Relaxed structures: Im-3m Fe(110) on I-42d CuInTe2(110)

9 cells of Fe(110) on 1 of CuInTe2(110), with [1-11] along [1-11]; the film is strained by +2.5% and +2.4% in the plane and −2.7% along its normal. The learned potential PET-MAD placed the film on the substrate, for up to three pairs of terminations. DFT then relaxed up to 6 Å on each side of the interface, with the rest of the substrate held and the rest of the film rigid, and the same atoms of each slab alone.

The interface (Cu11Fe54In11Te22), relaxed in r2SCAN+rVV10:
98
Lattice="7.5997 0 0 -2.5272 7.1672 0 0 0 48" pbc="T T F"
Te 2.294 6.181 6.904
Te -0.016 2.795 7.015
In 7.072 0.182 7.838
Cu 2.158 3.858 7.825
Te 3.759 2.514 9.233
Cu 1.48 7.069 9.168
In -1.269 3.646 9.363
Te -1.065 6.421 9.533
Te 2.629 6.36 11.384
In 2.54 3.551 11.538
Cu -2.525 7.165 11.52
Te -0.084 2.565 11.687
Te -1.348 6.149 13.582
In 3.8 0 13.732
Cu -1.264 3.584 13.732
Te 3.889 2.81 13.882
Te 0.089 2.81 15.777
In 0 0 15.927
Cu 2.536 3.584 15.927
Te 2.452 6.149 16.078
Te 3.715 2.565 17.972
Cu 3.8 0 18.122
In -1.264 3.584 18.122
Te -1.174 6.394 18.273
Te 2.625 6.394 20.167
Cu 0 0 20.317
In 2.536 3.584 20.317
Te -0.084 2.565 20.468
Te -1.348 6.149 22.362
In 3.8 0 22.513
Cu -1.264 3.584 22.513
Te 3.889 2.81 22.663
Te 0.146 2.731 24.486
Cu 2.526 3.672 24.64
In 5.062 7.084 24.747
Te 2.368 6.209 24.911
Te 3.728 2.68 26.67
Cu 3.534 0.135 26.81
In -1.126 3.365 26.902
Te -1.313 6.212 27.14
Te 0.388 2.215 29.121
Te 2.082 6.764 29.118
In 3.689 3.988 29.16
Cu 4.822 6.705 29.239
Fe 0.41 5.551 31.144
Fe 1.199 0.621 31.215
Fe 3.713 0.802 31.246
Fe 6.269 0.789 31.152
Fe 2.061 3.059 31.23
Fe 2.969 5.476 31.246
Fe -0.555 3.211 31.273
Fe 5.482 5.402 31.255
Fe 4.593 3.07 31.392
Fe 0.355 1.905 33.184
Fe 2.881 1.898 33.22
Fe 5.436 1.885 33.245
Fe -1.323 4.297 33.244
Fe 1.202 4.299 33.183
Fe 3.731 4.301 33.239
Fe -0.477 6.673 33.189
Fe 2.061 6.683 33.191
Fe 4.596 6.691 33.191
Fe 1.202 0.703 35.175
Fe 3.735 0.7 35.183
Fe 6.274 0.703 35.184
Fe -0.483 3.089 35.188
Fe 2.038 3.096 35.177
Fe 4.576 3.091 35.2
Fe 0.358 5.486 35.175
Fe 2.886 5.492 35.184
Fe 5.418 5.489 35.184
Fe 0.354 1.899 37.148
Fe 2.887 1.899 37.148
Fe 5.421 1.899 37.148
Fe -1.333 4.288 37.148
Fe 1.201 4.288 37.148
Fe 3.734 4.288 37.148
Fe -0.486 6.677 37.148
Fe 2.047 6.677 37.148
Fe 4.58 6.677 37.148
Fe 1.198 0.705 39.112
Fe 3.731 0.705 39.112
Fe 6.264 0.705 39.112
Fe -0.489 3.094 39.112
Fe 2.044 3.094 39.112
Fe 4.577 3.094 39.112
Fe 0.357 5.483 39.112
Fe 2.891 5.483 39.112
Fe 5.424 5.483 39.112
Fe 0.354 1.899 41.076
Fe 2.887 1.899 41.076
Fe 5.421 1.899 41.076
Fe -1.333 4.288 41.076
Fe 1.201 4.288 41.076
Fe 3.734 4.288 41.076
Fe -0.486 6.677 41.076
Fe 2.047 6.677 41.076
Fe 4.58 6.677 41.076

The strained slab of Im-3m Fe(110) alone (Fe54), relaxed in r2SCAN+rVV10:
54
Lattice="7.5997 0 0 -2.5272 7.1672 0 0 0 23.04" pbc="T T F"
Fe 1.177 0.694 6.629
Fe 3.711 0.694 6.629
Fe 6.244 0.694 6.629
Fe -0.509 3.083 6.629
Fe 2.024 3.083 6.629
Fe 4.557 3.083 6.629
Fe 0.337 5.473 6.629
Fe 2.87 5.473 6.629
Fe 5.404 5.473 6.629
Fe 0.334 1.889 8.554
Fe 2.867 1.889 8.554
Fe 5.401 1.889 8.554
Fe -1.353 4.278 8.554
Fe 1.181 4.278 8.554
Fe 3.714 4.278 8.554
Fe -0.506 6.667 8.554
Fe 2.027 6.667 8.554
Fe 4.56 6.667 8.554
Fe 1.177 0.694 10.534
Fe 3.711 0.694 10.534
Fe 6.244 0.694 10.534
Fe -0.509 3.083 10.534
Fe 2.024 3.083 10.534
Fe 4.557 3.083 10.534
Fe 0.337 5.473 10.534
Fe 2.87 5.473 10.534
Fe 5.404 5.473 10.534
Fe 0.334 1.889 12.502
Fe 2.867 1.889 12.502
Fe 5.4 1.889 12.502
Fe -1.353 4.278 12.502
Fe 1.18 4.278 12.502
Fe 3.714 4.278 12.502
Fe -0.506 6.667 12.502
Fe 2.027 6.667 12.502
Fe 4.56 6.667 12.502
Fe 1.177 0.694 14.466
Fe 3.71 0.694 14.466
Fe 6.244 0.694 14.466
Fe -0.509 3.083 14.466
Fe 2.024 3.083 14.466
Fe 4.557 3.083 14.466
Fe 0.337 5.473 14.466
Fe 2.87 5.473 14.466
Fe 5.403 5.473 14.466
Fe 0.334 1.889 16.43
Fe 2.867 1.889 16.43
Fe 5.4 1.889 16.43
Fe -1.353 4.278 16.43
Fe 1.18 4.278 16.43
Fe 3.714 4.278 16.43
Fe -0.506 6.667 16.43
Fe 2.027 6.667 16.43
Fe 4.56 6.667 16.43
